Relaxed structures from a DFT study of Ir(acac)3 adsorbed on Ir(111) precovered with 23.6 B per nm²

They can include metastable forms and reference structures, such as a clean host or a free molecule. Learned potentials proposed many of the starting structures, and made any amorphous part.

A slab (B38C15H21Ir151O6), relaxed in rev-vdW-DF2 with the first 100 atoms held:
231
Lattice="13.643 0 0 -6.8215 11.8152 0 0 0 35" pbc="T T F"
Ir 1.364 0.788 6
Ir 4.093 0.788 6
Ir 6.821 0.788 6
Ir 9.55 0.788 6
Ir 12.279 0.788 6
Ir 0 3.151 6
Ir 2.729 3.151 6
Ir 5.457 3.151 6
Ir 8.186 3.151 6
Ir 10.914 3.151 6
Ir -1.364 5.514 6
Ir 1.364 5.514 6
Ir 4.093 5.514 6
Ir 6.822 5.514 6
Ir 9.55 5.514 6
Ir -2.729 7.877 6
Ir 0 7.877 6
Ir 2.729 7.877 6
Ir 5.457 7.877 6
Ir 8.186 7.877 6
Ir -4.093 10.24 6
Ir -1.364 10.24 6
Ir 1.364 10.24 6
Ir 4.093 10.24 6
Ir 6.822 10.24 6
Ir 0 0 8.228
Ir 2.729 0 8.228
Ir 5.457 0 8.228
Ir 8.186 0 8.228
Ir 10.914 0 8.228
Ir -1.364 2.363 8.228
Ir 1.364 2.363 8.228
Ir 4.093 2.363 8.228
Ir 6.822 2.363 8.228
Ir 9.55 2.363 8.228
Ir -2.729 4.726 8.228
Ir 0 4.726 8.228
Ir 2.729 4.726 8.228
Ir 5.457 4.726 8.228
Ir 8.186 4.726 8.228
Ir -4.093 7.089 8.228
Ir -1.364 7.089 8.228
Ir 1.364 7.089 8.228
Ir 4.093 7.089 8.228
Ir 6.821 7.089 8.228
Ir -5.457 9.452 8.228
Ir -2.729 9.452 8.228
Ir 0 9.452 8.228
Ir 2.729 9.452 8.228
Ir 5.457 9.452 8.228
Ir 0 1.575 10.456
Ir 2.729 1.575 10.456
Ir 5.457 1.575 10.456
Ir 8.186 1.575 10.456
Ir 10.914 1.575 10.456
Ir -1.364 3.938 10.456
Ir 1.364 3.938 10.456
Ir 4.093 3.938 10.456
Ir 6.822 3.938 10.456
Ir 9.55 3.938 10.456
Ir -2.729 6.301 10.456
Ir 0 6.301 10.456
Ir 2.729 6.301 10.456
Ir 5.457 6.301 10.456
Ir 8.186 6.301 10.456
Ir -4.093 8.665 10.456
Ir -1.364 8.665 10.456
Ir 1.364 8.665 10.456
Ir 4.093 8.665 10.456
Ir 6.821 8.665 10.456
Ir -5.457 11.027 10.456
Ir -2.729 11.027 10.456
Ir 0 11.027 10.456
Ir 2.729 11.027 10.456
Ir 5.457 11.027 10.456
Ir 1.364 0.788 12.684
Ir 4.093 0.788 12.684
Ir 6.821 0.788 12.684
Ir 9.55 0.788 12.684
Ir 12.279 0.788 12.684
Ir 0 3.151 12.684
Ir 2.729 3.151 12.684
Ir 5.457 3.151 12.684
Ir 8.186 3.151 12.684
Ir 10.914 3.151 12.684
Ir -1.364 5.514 12.684
Ir 1.364 5.514 12.684
Ir 4.093 5.514 12.684
Ir 6.822 5.514 12.684
Ir 9.55 5.514 12.684
Ir -2.729 7.877 12.684
Ir 0 7.877 12.684
Ir 2.729 7.877 12.684
Ir 5.457 7.877 12.684
Ir 8.186 7.877 12.684
Ir -4.093 10.24 12.684
Ir -1.364 10.24 12.684
Ir 1.364 10.24 12.684
Ir 4.093 10.24 12.684
Ir 6.822 10.24 12.684
Ir 0.019 0.005 14.925
Ir 2.726 0 14.929
Ir 10.923 0.014 14.869
Ir 1.359 2.362 14.911
Ir 4.079 2.362 14.879
Ir 6.827 2.366 14.885
Ir 9.539 2.369 14.934
Ir 12.269 2.362 14.909
Ir -0.016 4.723 14.885
Ir 2.725 4.724 14.893
Ir 5.443 4.731 14.861
Ir 8.191 4.729 14.95
Ir 10.915 4.715 14.929
Ir -1.347 7.073 14.874
Ir 1.362 7.098 14.933
Ir 4.075 7.096 14.861
Ir 6.833 7.092 14.868
Ir 2.721 9.445 14.893
Ir -5.446 9.46 14.884
Ir -2.711 9.462 14.893
Ir 0.019 9.455 14.922
Ir 5.465 9.459 14.883
Ir -1.347 11.81 14.883
Ir 1.362 11.804 14.889
Ir 9.558 7.064 14.951
Ir 5.472 1.599 17.038
Ir 5.399 6.363 17.023
Ir 10.922 1.567 17.104
Ir 1.33 3.911 17.105
Ir -1.346 8.649 17.08
Ir 6.807 8.678 17.106
Ir 2.773 11.036 17.051
Ir 5.446 10.982 17.112
Ir 2.728 1.573 17.214
Ir 6.733 3.972 17.216
Ir -2.758 6.303 17.177
Ir 0.028 6.332 17.239
Ir 2.688 6.284 17.185
Ir -4.031 8.659 17.182
Ir 4.085 8.675 17.159
Ir 0.026 1.516 17.335
Ir 8.186 1.594 17.258
Ir -1.447 3.943 17.321
Ir 4.005 3.941 17.264
Ir 8.15 6.328 17.333
Ir -2.692 11.02 17.257
Ir 9.411 3.936 17.447
Ir -5.401 11.036 17.364
Ir 0.078 10.99 17.402
Ir 1.426 8.651 17.536
B 5.279 4.862 18.526
B 5.541 0.1 18.591
B 6.689 11.631 18.63
B 1.601 11.781 18.611
B 12.184 2.24 18.739
B 10.675 4.751 18.724
B -1.455 7.212 18.715
B 8.293 8.024 18.679
B 6.74 2.44 18.777
B -0.011 3.186 18.774
B 4.008 7.104 18.773
B -0.105 9.372 18.774
B 3.851 2.393 18.911
B 2.581 3.421 18.906
B 1.351 5.889 19.007
B 6.854 7.228 18.977
B -2.992 9.545 18.955
B -4.834 9.655 18.977
B 3.871 0.621 19.099
B 7.839 4.084 19.116
B -0.203 5.027 19.057
B 6.888 5.421 19.106
B 2.218 7.269 19.109
B 3.169 8.668 19.103
B -3.932 11.102 19.084
B 3.273 11.522 19.142
B 8.496 2.581 19.215
B 11.068 1.175 19.35
B 5.318 1.617 19.302
B -1.763 5.637 19.29
B 5.435 6.356 19.298
B 5.047 11.472 19.337
B 1.214 4.181 19.395
B -1.543 8.784 19.356
B 7.133 8.956 19.371
B 4.128 10.013 19.377
B 5.917 10.081 19.425
B 9.368 1.224 19.459
H 1.313 1.075 20.535
H 9.603 6.734 20.508
H 0.115 10.875 20.96
C 0.879 1.181 21.54
H -0.208 1.312 21.465
C 9.342 6.453 21.54
H 8.244 6.496 21.622
H 9.674 5.424 21.719
H 7.545 0.533 21.796
C 0.309 11.341 21.936
H 1.317 2.097 21.971
O -3.966 8.663 22.241
O -4.327 11.469 22.272
C 1.262 0.008 22.394
H 1.065 10.722 22.45
C -3.692 7.431 22.501
O -1.77 10.403 22.487
C -0.955 11.363 22.748
C 7.135 11.233 23.246
H 6.117 11.613 23.163
Ir -3.477 10.144 23.511
H -2.747 5.882 23.598
C -2.919 6.957 23.572
C 5.685 0.549 23.718
H 6.464 1.31 23.767
C 7.352 10.239 24.213
O -5.158 9.714 24.524
C -2.355 7.702 24.619
C 4.647 0.659 24.651
H 6.021 8.648 24.725
O -2.483 8.969 24.802
H 5.273 10.266 24.829
O -3.171 11.667 24.781
C 6.193 9.698 25.006
H 3.744 2.421 25.461
H 5.53 2.425 25.548
H -1.511 5.928 25.537
C 4.635 1.799 25.634
H -0.487 7.39 25.611
C -1.52 7.016 25.666
H 6.436 9.713 26.077
H 4.56 1.402 26.656
H -1.903 7.266 26.666

A slab (B38C15H21Ir151O6), relaxed in rev-vdW-DF2 with the first 100 atoms held:
231
Lattice="13.643 0 0 -6.8215 11.8152 0 0 0 35" pbc="T T F"
Ir 1.364 0.788 6
Ir 4.093 0.788 6
Ir 6.821 0.788 6
Ir 9.55 0.788 6
Ir 12.279 0.788 6
Ir 0 3.151 6
Ir 2.729 3.151 6
Ir 5.457 3.151 6
Ir 8.186 3.151 6
Ir 10.914 3.151 6
Ir -1.364 5.514 6
Ir 1.364 5.514 6
Ir 4.093 5.514 6
Ir 6.822 5.514 6
Ir 9.55 5.514 6
Ir -2.729 7.877 6
Ir 0 7.877 6
Ir 2.729 7.877 6
Ir 5.457 7.877 6
Ir 8.186 7.877 6
Ir -4.093 10.24 6
Ir -1.364 10.24 6
Ir 1.364 10.24 6
Ir 4.093 10.24 6
Ir 6.822 10.24 6
Ir 0 0 8.228
Ir 2.729 0 8.228
Ir 5.457 0 8.228
Ir 8.186 0 8.228
Ir 10.914 0 8.228
Ir -1.364 2.363 8.228
Ir 1.364 2.363 8.228
Ir 4.093 2.363 8.228
Ir 6.822 2.363 8.228
Ir 9.55 2.363 8.228
Ir -2.729 4.726 8.228
Ir 0 4.726 8.228
Ir 2.729 4.726 8.228
Ir 5.457 4.726 8.228
Ir 8.186 4.726 8.228
Ir -4.093 7.089 8.228
Ir -1.364 7.089 8.228
Ir 1.364 7.089 8.228
Ir 4.093 7.089 8.228
Ir 6.821 7.089 8.228
Ir -5.457 9.452 8.228
Ir -2.729 9.452 8.228
Ir 0 9.452 8.228
Ir 2.729 9.452 8.228
Ir 5.457 9.452 8.228
Ir 0 1.575 10.456
Ir 2.729 1.575 10.456
Ir 5.457 1.575 10.456
Ir 8.186 1.575 10.456
Ir 10.914 1.575 10.456
Ir -1.364 3.938 10.456
Ir 1.364 3.938 10.456
Ir 4.093 3.938 10.456
Ir 6.822 3.938 10.456
Ir 9.55 3.938 10.456
Ir -2.729 6.301 10.456
Ir 0 6.301 10.456
Ir 2.729 6.301 10.456
Ir 5.457 6.301 10.456
Ir 8.186 6.301 10.456
Ir -4.093 8.665 10.456
Ir -1.364 8.665 10.456
Ir 1.364 8.665 10.456
Ir 4.093 8.665 10.456
Ir 6.821 8.665 10.456
Ir -5.457 11.027 10.456
Ir -2.729 11.027 10.456
Ir 0 11.027 10.456
Ir 2.729 11.027 10.456
Ir 5.457 11.027 10.456
Ir 1.364 0.788 12.684
Ir 4.093 0.788 12.684
Ir 6.821 0.788 12.684
Ir 9.55 0.788 12.684
Ir 12.279 0.788 12.684
Ir 0 3.151 12.684
Ir 2.729 3.151 12.684
Ir 5.457 3.151 12.684
Ir 8.186 3.151 12.684
Ir 10.914 3.151 12.684
Ir -1.364 5.514 12.684
Ir 1.364 5.514 12.684
Ir 4.093 5.514 12.684
Ir 6.822 5.514 12.684
Ir 9.55 5.514 12.684
Ir -2.729 7.877 12.684
Ir 0 7.877 12.684
Ir 2.729 7.877 12.684
Ir 5.457 7.877 12.684
Ir 8.186 7.877 12.684
Ir -4.093 10.24 12.684
Ir -1.364 10.24 12.684
Ir 1.364 10.24 12.684
Ir 4.093 10.24 12.684
Ir 6.822 10.24 12.684
Ir 0.017 0.006 14.925
Ir 2.724 0 14.93
Ir 10.92 0.01 14.882
Ir 1.354 2.362 14.915
Ir 4.075 2.364 14.878
Ir 6.803 2.371 14.852
Ir 9.546 2.369 14.928
Ir 12.271 2.368 14.91
Ir -0.014 4.724 14.889
Ir 2.723 4.726 14.895
Ir 5.439 4.733 14.859
Ir 8.19 4.731 14.949
Ir 10.918 4.716 14.93
Ir -1.344 7.076 14.877
Ir 1.366 7.1 14.934
Ir 4.076 7.099 14.866
Ir 6.833 7.093 14.871
Ir -5.446 9.46 14.884
Ir -2.708 9.46 14.893
Ir 0.022 9.457 14.923
Ir 2.722 9.454 14.911
Ir 5.467 9.457 14.881
Ir -1.351 11.808 14.879
Ir 1.362 11.794 14.889
Ir 9.562 7.062 14.953
Ir 5.466 1.596 17.031
Ir 5.409 6.361 17.035
Ir 8.157 1.596 17.109
Ir 10.915 1.566 17.123
Ir 1.331 3.909 17.113
Ir -1.337 8.657 17.086
Ir 6.818 8.675 17.102
Ir 5.45 10.984 17.108
Ir 2.769 11.068 17.096
Ir 2.726 1.573 17.222
Ir 6.743 3.966 17.2
Ir -2.758 6.292 17.186
Ir 0.034 6.333 17.238
Ir 2.694 6.286 17.187
Ir -4.027 8.652 17.176
Ir 4.094 8.678 17.161
Ir 0.015 1.521 17.346
Ir -1.453 3.946 17.346
Ir 4.006 3.939 17.265
Ir 8.159 6.306 17.338
Ir -2.684 11.02 17.256
Ir -5.404 11.038 17.367
Ir 0.107 11.01 17.438
Ir 9.416 3.891 17.459
Ir 1.437 8.66 17.545
B 5.3 4.84 18.52
B 5.545 0.095 18.602
B 6.683 11.639 18.634
B 8.466 0.185 18.66
B 6.767 2.411 18.746
B 10.632 4.759 18.749
B -1.439 7.192 18.711
B 8.299 8.007 18.671
B 12.164 2.23 18.768
B -0.019 3.185 18.783
B 4.039 7.087 18.772
B -0.099 9.385 18.78
B 3.858 2.403 18.916
B 2.58 3.425 18.917
B -2.978 9.53 18.932
B 1.349 5.891 19.008
B 6.903 7.162 19.01
B -4.835 9.644 18.962
B 3.867 0.622 19.077
B 8.556 2.311 19.081
B 7.868 3.906 19.082
B -0.215 5.04 19.057
B 6.949 5.312 19.101
B 2.24 7.262 19.111
B 3.19 8.663 19.104
B -3.925 11.09 19.069
B 3.309 11.563 19.174
B 5.324 1.617 19.292
B -1.788 5.623 19.303
B 5.478 6.317 19.304
B -1.532 8.766 19.347
B 5.057 11.481 19.332
B 11.03 1.213 19.428
B 1.205 4.182 19.399
B 7.134 8.933 19.362
B 4.13 10.029 19.362
B 5.917 10.065 19.389
B 9.347 1.107 20.006
H 0.859 1.315 20.646
H 0.536 10.799 20.863
H 9.797 3.867 21.238
H 1.619 9.444 21.345
H -5.346 11.583 21.256
C 1.28 0.815 21.533
H 7.842 1.215 21.614
C 1.204 10.416 21.645
C 8.917 0.981 21.67
H 2.227 1.302 21.79
H 8.158 3.571 21.842
C 2.296 11.372 21.991
C 9.22 3.486 22.102
O 12.822 0.256 22.403
C 9.631 2.075 22.365
O 3.333 10.88 22.517
H 0.6 10.257 22.558
C 0.289 0.857 22.654
H 9.467 4.109 22.971
O 10.607 1.926 23.146
Ir 11.34 0.153 23.753
C 0.626 1.512 23.853
H 1.608 1.981 23.878
O 5.337 10.243 24.33
H 5.468 7.584 24.473
O 9.766 0.075 25.012
C -0.144 1.621 25.014
O 12.316 1.137 25.194
C 4.762 9.47 25.181
C 5.488 8.172 25.404
H 6.544 8.372 25.635
C 2.745 10.868 25.772
C 3.563 9.733 25.866
H 0.618 11.041 25.944
H 1.396 2.753 26.033
C 0.391 2.356 26.213
H 5.04 7.582 26.21
H -0.287 3.184 26.467
H 3.229 8.959 26.556
C 1.495 10.965 26.604
H 0.417 1.679 27.08
H 8.348 0.068 27.208
H 1.371 10.1 27.264

A slab (B38C15H21Ir151O6), relaxed in rev-vdW-DF2 with the first 100 atoms held:
231
Lattice="13.643 0 0 -6.8215 11.8152 0 0 0 35" pbc="T T F"
Ir 1.364 0.788 6
Ir 4.093 0.788 6
Ir 6.821 0.788 6
Ir 9.55 0.788 6
Ir 12.279 0.788 6
Ir 0 3.151 6
Ir 2.729 3.151 6
Ir 5.457 3.151 6
Ir 8.186 3.151 6
Ir 10.914 3.151 6
Ir -1.364 5.514 6
Ir 1.364 5.514 6
Ir 4.093 5.514 6
Ir 6.822 5.514 6
Ir 9.55 5.514 6
Ir -2.729 7.877 6
Ir 0 7.877 6
Ir 2.729 7.877 6
Ir 5.457 7.877 6
Ir 8.186 7.877 6
Ir -4.093 10.24 6
Ir -1.364 10.24 6
Ir 1.364 10.24 6
Ir 4.093 10.24 6
Ir 6.822 10.24 6
Ir 0 0 8.228
Ir 2.729 0 8.228
Ir 5.457 0 8.228
Ir 8.186 0 8.228
Ir 10.914 0 8.228
Ir -1.364 2.363 8.228
Ir 1.364 2.363 8.228
Ir 4.093 2.363 8.228
Ir 6.822 2.363 8.228
Ir 9.55 2.363 8.228
Ir -2.729 4.726 8.228
Ir 0 4.726 8.228
Ir 2.729 4.726 8.228
Ir 5.457 4.726 8.228
Ir 8.186 4.726 8.228
Ir -4.093 7.089 8.228
Ir -1.364 7.089 8.228
Ir 1.364 7.089 8.228
Ir 4.093 7.089 8.228
Ir 6.821 7.089 8.228
Ir -5.457 9.452 8.228
Ir -2.729 9.452 8.228
Ir 0 9.452 8.228
Ir 2.729 9.452 8.228
Ir 5.457 9.452 8.228
Ir 0 1.575 10.456
Ir 2.729 1.575 10.456
Ir 5.457 1.575 10.456
Ir 8.186 1.575 10.456
Ir 10.914 1.575 10.456
Ir -1.364 3.938 10.456
Ir 1.364 3.938 10.456
Ir 4.093 3.938 10.456
Ir 6.822 3.938 10.456
Ir 9.55 3.938 10.456
Ir -2.729 6.301 10.456
Ir 0 6.301 10.456
Ir 2.729 6.301 10.456
Ir 5.457 6.301 10.456
Ir 8.186 6.301 10.456
Ir -4.093 8.665 10.456
Ir -1.364 8.665 10.456
Ir 1.364 8.665 10.456
Ir 4.093 8.665 10.456
Ir 6.821 8.665 10.456
Ir -5.457 11.027 10.456
Ir -2.729 11.027 10.456
Ir 0 11.027 10.456
Ir 2.729 11.027 10.456
Ir 5.457 11.027 10.456
Ir 1.364 0.788 12.684
Ir 4.093 0.788 12.684
Ir 6.821 0.788 12.684
Ir 9.55 0.788 12.684
Ir 12.279 0.788 12.684
Ir 0 3.151 12.684
Ir 2.729 3.151 12.684
Ir 5.457 3.151 12.684
Ir 8.186 3.151 12.684
Ir 10.914 3.151 12.684
Ir -1.364 5.514 12.684
Ir 1.364 5.514 12.684
Ir 4.093 5.514 12.684
Ir 6.822 5.514 12.684
Ir 9.55 5.514 12.684
Ir -2.729 7.877 12.684
Ir 0 7.877 12.684
Ir 2.729 7.877 12.684
Ir 5.457 7.877 12.684
Ir 8.186 7.877 12.684
Ir -4.093 10.24 12.684
Ir -1.364 10.24 12.684
Ir 1.364 10.24 12.684
Ir 4.093 10.24 12.684
Ir 6.822 10.24 12.684
Ir 0.017 0.006 14.925
Ir 2.724 0 14.93
Ir 10.92 0.01 14.882
Ir 1.354 2.362 14.915
Ir 4.075 2.364 14.879
Ir 6.803 2.371 14.853
Ir 9.546 2.369 14.928
Ir 12.271 2.368 14.91
Ir -0.014 4.724 14.889
Ir 2.723 4.725 14.895
Ir 5.439 4.733 14.86
Ir 8.19 4.731 14.95
Ir 10.918 4.716 14.93
Ir -1.345 7.076 14.877
Ir 1.366 7.1 14.934
Ir 4.076 7.099 14.866
Ir 6.833 7.093 14.871
Ir -5.446 9.46 14.884
Ir -2.708 9.46 14.893
Ir 0.022 9.457 14.923
Ir 2.722 9.453 14.911
Ir 5.467 9.456 14.881
Ir -1.351 11.808 14.879
Ir 1.361 11.794 14.889
Ir 9.562 7.061 14.953
Ir 5.466 1.596 17.031
Ir 5.409 6.361 17.036
Ir 8.156 1.596 17.109
Ir 10.915 1.566 17.123
Ir 1.331 3.909 17.113
Ir -1.337 8.656 17.086
Ir 6.818 8.675 17.102
Ir 5.45 10.984 17.107
Ir 2.769 11.068 17.095
Ir 2.726 1.573 17.222
Ir 6.743 3.966 17.201
Ir -2.758 6.292 17.186
Ir 0.034 6.333 17.238
Ir 2.694 6.286 17.187
Ir -4.028 8.652 17.176
Ir 4.094 8.678 17.162
Ir 0.015 1.521 17.346
Ir -1.453 3.946 17.346
Ir 4.006 3.939 17.265
Ir 8.159 6.306 17.338
Ir -2.685 11.02 17.256
Ir -5.404 11.038 17.367
Ir 0.106 11.009 17.438
Ir 9.416 3.891 17.46
Ir 1.437 8.659 17.544
B 5.3 4.84 18.52
B 5.545 0.094 18.601
B 6.682 11.638 18.634
B 8.466 0.184 18.659
B 6.767 2.411 18.746
B 10.632 4.759 18.749
B -1.439 7.192 18.711
B 8.299 8.007 18.671
B 12.164 2.23 18.768
B -0.019 3.184 18.783
B 4.039 7.086 18.772
B -0.099 9.385 18.778
B 3.858 2.403 18.916
B 2.58 3.424 18.916
B -2.979 9.53 18.931
B 1.349 5.89 19.007
B 6.904 7.162 19.011
B -4.835 9.644 18.962
B 3.867 0.622 19.077
B 8.557 2.312 19.08
B 7.868 3.906 19.084
B -0.215 5.04 19.057
B 6.949 5.312 19.102
B 2.24 7.261 19.111
B 3.189 8.663 19.105
B -3.925 11.09 19.069
B 3.309 11.563 19.172
B 5.324 1.617 19.292
B -1.788 5.623 19.303
B 5.478 6.317 19.305
B -1.532 8.765 19.346
B 5.056 11.48 19.331
B 11.03 1.212 19.428
B 1.204 4.181 19.399
B 7.134 8.932 19.362
B 4.129 10.028 19.361
B 5.917 10.064 19.388
B 9.347 1.107 20.005
H 0.85 1.311 20.665
H 0.486 10.84 20.869
H 9.849 3.844 21.242
H -5.351 11.57 21.243
H 1.567 9.463 21.291
C 1.271 0.795 21.543
H 7.846 1.233 21.616
C 1.167 10.43 21.626
C 8.917 0.981 21.669
H 2.217 1.279 21.812
H 8.206 3.583 21.854
C 2.275 11.367 21.974
C 9.268 3.477 22.11
O 12.812 0.216 22.399
C 9.65 2.058 22.373
H 0.583 10.25 22.547
O 3.309 10.853 22.486
C 0.28 0.81 22.665
H 9.531 4.096 22.976
O 10.615 1.886 23.162
Ir 11.324 0.093 23.743
C 0.618 1.433 23.88
H 1.602 1.898 23.918
H 5.344 7.481 24.313
O 5.296 10.158 24.279
O 9.742 0.001 24.991
C -0.153 1.516 25.042
C 4.694 9.36 25.087
O 12.303 1.037 25.208
C 5.391 8.039 25.262
H 6.454 8.206 25.486
C 2.694 10.769 25.708
C 3.489 9.616 25.766
H 0.567 10.965 25.861
H 1.395 2.607 26.094
H 4.937 7.434 26.054
C 0.386 2.215 26.261
H 3.132 8.82 26.418
H -0.285 3.043 26.535
C 1.436 10.856 26.529
H 0.403 1.516 27.11
H 1.292 9.972 27.159
H 1.472 11.754 27.161

A slab (B38C15H21Ir151O6), relaxed in rev-vdW-DF2 with the first 100 atoms held:
231
Lattice="13.643 0 0 -6.8215 11.8152 0 0 0 35" pbc="T T F"
Ir 1.364 0.788 6
Ir 4.093 0.788 6
Ir 6.821 0.788 6
Ir 9.55 0.788 6
Ir 12.279 0.788 6
Ir 0 3.151 6
Ir 2.729 3.151 6
Ir 5.457 3.151 6
Ir 8.186 3.151 6
Ir 10.914 3.151 6
Ir -1.364 5.514 6
Ir 1.364 5.514 6
Ir 4.093 5.514 6
Ir 6.822 5.514 6
Ir 9.55 5.514 6
Ir -2.729 7.877 6
Ir 0 7.877 6
Ir 2.729 7.877 6
Ir 5.457 7.877 6
Ir 8.186 7.877 6
Ir -4.093 10.24 6
Ir -1.364 10.24 6
Ir 1.364 10.24 6
Ir 4.093 10.24 6
Ir 6.822 10.24 6
Ir 0 0 8.228
Ir 2.729 0 8.228
Ir 5.457 0 8.228
Ir 8.186 0 8.228
Ir 10.914 0 8.228
Ir -1.364 2.363 8.228
Ir 1.364 2.363 8.228
Ir 4.093 2.363 8.228
Ir 6.822 2.363 8.228
Ir 9.55 2.363 8.228
Ir -2.729 4.726 8.228
Ir 0 4.726 8.228
Ir 2.729 4.726 8.228
Ir 5.457 4.726 8.228
Ir 8.186 4.726 8.228
Ir -4.093 7.089 8.228
Ir -1.364 7.089 8.228
Ir 1.364 7.089 8.228
Ir 4.093 7.089 8.228
Ir 6.821 7.089 8.228
Ir -5.457 9.452 8.228
Ir -2.729 9.452 8.228
Ir 0 9.452 8.228
Ir 2.729 9.452 8.228
Ir 5.457 9.452 8.228
Ir 0 1.575 10.456
Ir 2.729 1.575 10.456
Ir 5.457 1.575 10.456
Ir 8.186 1.575 10.456
Ir 10.914 1.575 10.456
Ir -1.364 3.938 10.456
Ir 1.364 3.938 10.456
Ir 4.093 3.938 10.456
Ir 6.822 3.938 10.456
Ir 9.55 3.938 10.456
Ir -2.729 6.301 10.456
Ir 0 6.301 10.456
Ir 2.729 6.301 10.456
Ir 5.457 6.301 10.456
Ir 8.186 6.301 10.456
Ir -4.093 8.665 10.456
Ir -1.364 8.665 10.456
Ir 1.364 8.665 10.456
Ir 4.093 8.665 10.456
Ir 6.821 8.665 10.456
Ir -5.457 11.027 10.456
Ir -2.729 11.027 10.456
Ir 0 11.027 10.456
Ir 2.729 11.027 10.456
Ir 5.457 11.027 10.456
Ir 1.364 0.788 12.684
Ir 4.093 0.788 12.684
Ir 6.821 0.788 12.684
Ir 9.55 0.788 12.684
Ir 12.279 0.788 12.684
Ir 0 3.151 12.684
Ir 2.729 3.151 12.684
Ir 5.457 3.151 12.684
Ir 8.186 3.151 12.684
Ir 10.914 3.151 12.684
Ir -1.364 5.514 12.684
Ir 1.364 5.514 12.684
Ir 4.093 5.514 12.684
Ir 6.822 5.514 12.684
Ir 9.55 5.514 12.684
Ir -2.729 7.877 12.684
Ir 0 7.877 12.684
Ir 2.729 7.877 12.684
Ir 5.457 7.877 12.684
Ir 8.186 7.877 12.684
Ir -4.093 10.24 12.684
Ir -1.364 10.24 12.684
Ir 1.364 10.24 12.684
Ir 4.093 10.24 12.684
Ir 6.822 10.24 12.684
Ir 0.017 0.007 14.927
Ir 2.725 0 14.93
Ir 10.921 0.01 14.882
Ir 1.354 2.362 14.915
Ir 4.075 2.365 14.879
Ir 6.803 2.371 14.853
Ir 9.545 2.37 14.929
Ir 12.271 2.367 14.911
Ir -0.015 4.724 14.889
Ir 2.724 4.726 14.894
Ir 5.44 4.733 14.86
Ir 10.918 4.716 14.93
Ir -1.345 7.076 14.877
Ir 1.366 7.1 14.933
Ir 4.076 7.099 14.865
Ir 6.833 7.092 14.871
Ir -5.446 9.46 14.884
Ir -2.708 9.46 14.893
Ir 0.022 9.457 14.923
Ir 2.722 9.453 14.909
Ir 5.467 9.458 14.882
Ir -1.351 11.808 14.879
Ir 1.361 11.795 14.889
Ir 8.19 4.731 14.95
Ir 9.562 7.062 14.953
Ir 5.466 1.597 17.031
Ir 5.409 6.361 17.036
Ir 8.157 1.598 17.112
Ir 10.914 1.565 17.124
Ir 1.331 3.91 17.11
Ir -1.337 8.656 17.086
Ir 6.819 8.674 17.1
Ir 5.451 10.983 17.114
Ir 2.768 11.068 17.091
Ir 2.726 1.573 17.221
Ir 6.743 3.967 17.204
Ir -2.758 6.292 17.187
Ir 0.033 6.333 17.237
Ir 2.694 6.286 17.186
Ir -4.028 8.652 17.177
Ir 4.094 8.677 17.157
Ir 0.015 1.523 17.347
Ir -1.455 3.947 17.346
Ir 4.006 3.939 17.265
Ir 8.16 6.306 17.341
Ir -2.684 11.019 17.256
Ir -5.404 11.038 17.367
Ir 0.107 11.01 17.436
Ir 9.416 3.892 17.462
Ir 1.437 8.66 17.541
B 5.3 4.84 18.522
B 5.548 0.095 18.601
B 6.686 11.641 18.636
B 8.467 0.184 18.658
B 6.767 2.411 18.747
B -1.438 7.19 18.71
B 8.299 8.008 18.673
B 12.161 2.233 18.765
B -0.019 3.19 18.777
B 10.63 4.759 18.753
B 4.039 7.088 18.771
B -0.099 9.384 18.776
B 3.857 2.402 18.916
B 2.58 3.427 18.915
B -2.979 9.529 18.931
B 1.348 5.895 19.007
B 6.902 7.163 19.012
B -4.836 9.645 18.963
B 3.87 0.62 19.071
B 8.553 2.312 19.09
B 7.87 3.908 19.088
B -0.216 5.043 19.058
B 6.949 5.313 19.105
B 2.24 7.265 19.108
B 3.192 8.666 19.099
B -3.924 11.088 19.07
B 3.31 11.568 19.163
B 5.324 1.617 19.292
B -1.79 5.623 19.306
B 5.477 6.318 19.305
B -1.531 8.764 19.346
B 5.057 11.485 19.335
B 11.03 1.217 19.435
B 1.205 4.186 19.395
B 7.131 8.932 19.361
B 4.131 10.032 19.355
B 5.919 10.07 19.393
B 9.345 1.105 20.01
H 0.991 1.301 20.478
H 0.579 10.687 20.831
H 1.685 9.356 21.339
H 9.655 3.819 21.382
H 2.303 0.613 21.472
C 1.316 1.086 21.509
H 7.817 1.116 21.601
C 1.261 10.331 21.614
C 8.9 0.923 21.664
C 2.338 11.312 21.927
H 1.383 2.059 22.02
H 8.024 3.465 21.972
C 0.303 0.236 22.205
C 9.087 3.404 22.236
O 12.796 0.798 22.34
H -5.212 10.382 22.327
O 3.422 10.851 22.378
C 9.54 1.998 22.454
H 0.668 10.196 22.537
C -6.188 10.756 22.638
H 6.54 7.814 22.935
H 9.313 4.011 23.121
O 10.471 1.835 23.285
H 8.183 8.336 23.386
C 6.671 9.885 23.405
Ir 11.437 0.088 23.629
C 7.118 8.465 23.612
O 5.548 10.168 23.98
H 6.908 8.144 24.641
O 3.197 11.326 24.949
O 12.607 1.01 24.964
C 12.311 1.04 26.215
C 3.301 11.597 26.202
H -0.171 2.777 26.67
H 1.209 11.492 26.652
C 11.17 0.484 26.818
H 2.096 9.986 26.929
H 0.658 1.244 26.972
C 2.156 11.08 27.032
C -0.312 1.758 27.056
H 11.09 0.614 27.896
H -0.605 1.804 28.11
H 2.263 11.338 28.091
